Relaxed surfaces of TmPdSn (Pnma)

Miller indices refer to the conventional cell with roughly a = 7.0 Å, b = 4.6 Å, c = 7.9 Å. A slab's termination, or an adsorbate's site, needn't be the most stable one. Unless it was free, the lattice is the bulk crystal's, which may come from another functional.

A (101) slab (8 Pd, 8 Sn and 8 Tm atoms), relaxed in RPBE:
24
Lattice="4.6627 0 0 0 10.7636 0 0 0 23.8811" pbc="T T F"
Sn 3.497 2.536 7.628
Tm 1.166 4.611 7.893
Tm 3.497 10.025 7.916
Pd 1.166 8.014 8.092
Sn 3.497 6.748 8.243
Pd 1.166 1.517 8.593
Pd 3.497 4.583 9.994
Sn 1.166 9.948 9.977
Tm 3.497 1.268 10.785
Sn 1.166 3.43 10.806
Tm 1.166 6.685 10.784
Pd 3.497 8.814 10.797
Pd 1.166 1.949 13.085
Tm 3.497 4.079 13.097
Sn 3.497 7.334 13.075
Tm 1.166 9.496 13.096
Sn 3.497 0.816 13.904
Pd 1.166 6.181 13.887
Pd 3.497 9.246 15.288
Sn 1.166 4.016 15.638
Pd 3.497 2.749 15.789
Tm 1.166 0.739 15.965
Tm 3.497 6.153 15.988
Sn 1.166 8.227 16.253

A (101) slab with N added as an adsorbate (1 N, 16 Pd, 16 Sn and 16 Tm atoms), relaxed in RPBE with the first 24 atoms held:
49
Lattice="9.3255 0 0 0 10.7636 0 0 0 23.8811" pbc="T T F"
Sn 3.497 2.536 6.378
Sn 8.16 2.536 6.378
Tm 1.166 4.611 6.643
Tm 5.828 4.611 6.643
Tm 3.497 10.025 6.666
Tm 8.16 10.025 6.666
Pd 1.166 8.014 6.842
Pd 5.828 8.014 6.842
Sn 3.497 6.748 6.993
Sn 8.16 6.748 6.993
Pd 1.166 1.517 7.343
Pd 5.828 1.517 7.343
Pd 3.497 4.583 8.744
Pd 8.16 4.583 8.744
Sn 1.166 9.948 8.727
Sn 5.828 9.948 8.727
Tm 3.497 1.268 9.535
Tm 8.16 1.268 9.535
Tm 1.166 6.685 9.534
Tm 5.828 6.685 9.534
Pd 3.497 8.814 9.547
Pd 8.16 8.814 9.547
Sn 1.166 3.43 9.556
Sn 5.828 3.43 9.556
Pd 1.166 1.818 11.748
Pd 5.828 1.848 11.737
Sn 3.508 7.328 11.843
Sn 8.149 7.328 11.843
Tm 3.349 4.081 11.86
Tm 8.308 4.081 11.86
Tm 1.166 9.474 11.867
Tm 5.828 9.451 11.926
Pd 5.828 5.911 12.305
Pd 1.166 6.155 12.562
Sn 3.512 0.827 12.712
Sn 8.145 0.827 12.712
Sn 5.828 3.795 13.993
Pd 3.47 9.2 14.037
Pd 8.187 9.2 14.037
Pd 3.414 2.842 14.568
Pd 8.243 2.842 14.568
Sn 1.166 4.267 14.588
Tm 1.166 0.79 14.715
Tm 5.828 0.871 14.779
Tm 3.951 6.243 14.84
Tm 7.705 6.243 14.84
Sn 1.166 8.049 14.975
Sn 5.828 8.752 15.422
N 5.828 6.661 15.742

A (101) slab with N added as an adsorbate (1 N, 16 Pd, 16 Sn and 16 Tm atoms), relaxed in RPBE with the first 24 atoms held:
49
Lattice="9.3255 0 0 0 10.7636 0 0 0 23.8811" pbc="T T F"
Sn 3.497 2.536 6.378
Sn 8.16 2.536 6.378
Tm 1.166 4.611 6.643
Tm 5.828 4.611 6.643
Tm 3.497 10.025 6.666
Tm 8.16 10.025 6.666
Pd 1.166 8.014 6.842
Pd 5.828 8.014 6.842
Sn 3.497 6.748 6.993
Sn 8.16 6.748 6.993
Pd 1.166 1.517 7.343
Pd 5.828 1.517 7.343
Pd 3.497 4.583 8.744
Pd 8.16 4.583 8.744
Sn 1.166 9.948 8.727
Sn 5.828 9.948 8.727
Tm 3.497 1.268 9.535
Tm 8.16 1.268 9.535
Tm 1.166 6.685 9.534
Tm 5.828 6.685 9.534
Pd 3.497 8.814 9.547
Pd 8.16 8.814 9.547
Sn 1.166 3.43 9.556
Sn 5.828 3.43 9.556
Pd 1.146 1.909 11.845
Pd 5.848 1.908 11.845
Tm 3.497 4.048 11.829
Tm 8.16 4.116 11.821
Sn 3.497 7.293 11.798
Sn 8.16 7.383 11.831
Tm 1.262 9.51 11.847
Tm 5.732 9.51 11.847
Sn 8.16 0.748 12.614
Pd 1.166 6.18 12.597
Pd 5.828 6.179 12.596
Sn 3.497 0.871 12.775
Pd 8.16 9.147 13.994
Pd 3.498 9.207 13.988
Sn 1.219 4.006 14.31
Sn 5.775 4.007 14.31
Pd 8.16 2.967 14.453
Pd 3.497 2.754 14.684
Tm 3.497 6.128 14.729
Tm 8.161 6.092 14.684
Tm 0.99 0.722 14.856
Tm 6.004 0.722 14.856
N 8.16 0.755 14.923
Sn 1.185 8.181 14.966
Sn 5.811 8.18 14.966

A (101) slab (16 Pd, 16 Sn and 16 Tm atoms), relaxed in RPBE with the first 24 atoms held:
48
Lattice="9.3255 0 0 0 10.7636 0 0 0 23.8811" pbc="T T F"
Sn 3.497 2.536 6.378
Sn 8.16 2.536 6.378
Tm 1.166 4.611 6.643
Tm 5.828 4.611 6.643
Tm 3.497 10.025 6.666
Tm 8.16 10.025 6.666
Pd 1.166 8.014 6.842
Pd 5.828 8.014 6.842
Sn 3.497 6.748 6.993
Sn 8.16 6.748 6.993
Pd 1.166 1.517 7.343
Pd 5.828 1.517 7.343
Pd 3.497 4.583 8.744
Pd 8.16 4.583 8.744
Sn 1.166 9.948 8.727
Sn 5.828 9.948 8.727
Tm 3.497 1.268 9.535
Tm 8.16 1.268 9.535
Tm 1.166 6.685 9.534
Tm 5.828 6.685 9.534
Pd 3.497 8.814 9.547
Pd 8.16 8.814 9.547
Sn 1.166 3.43 9.556
Sn 5.828 3.43 9.556
Pd 1.166 1.954 11.841
Pd 5.828 1.958 11.842
Sn 3.497 7.33 11.825
Sn 8.159 7.33 11.825
Tm 1.166 9.495 11.845
Tm 5.828 9.492 11.848
Tm 3.495 4.076 11.858
Tm 8.162 4.076 11.858
Sn 3.498 0.802 12.645
Sn 8.159 0.802 12.645
Pd 1.166 6.181 12.638
Pd 5.828 6.181 12.636
Pd 3.501 9.239 14.032
Pd 8.156 9.239 14.032
Sn 1.166 4.03 14.419
Sn 5.828 4.034 14.415
Pd 3.498 2.732 14.526
Pd 8.159 2.732 14.526
Tm 5.828 0.75 14.717
Tm 1.166 0.756 14.708
Tm 3.493 6.148 14.757
Tm 8.164 6.148 14.757
Sn 1.166 8.229 14.996
Sn 5.828 8.218 14.998
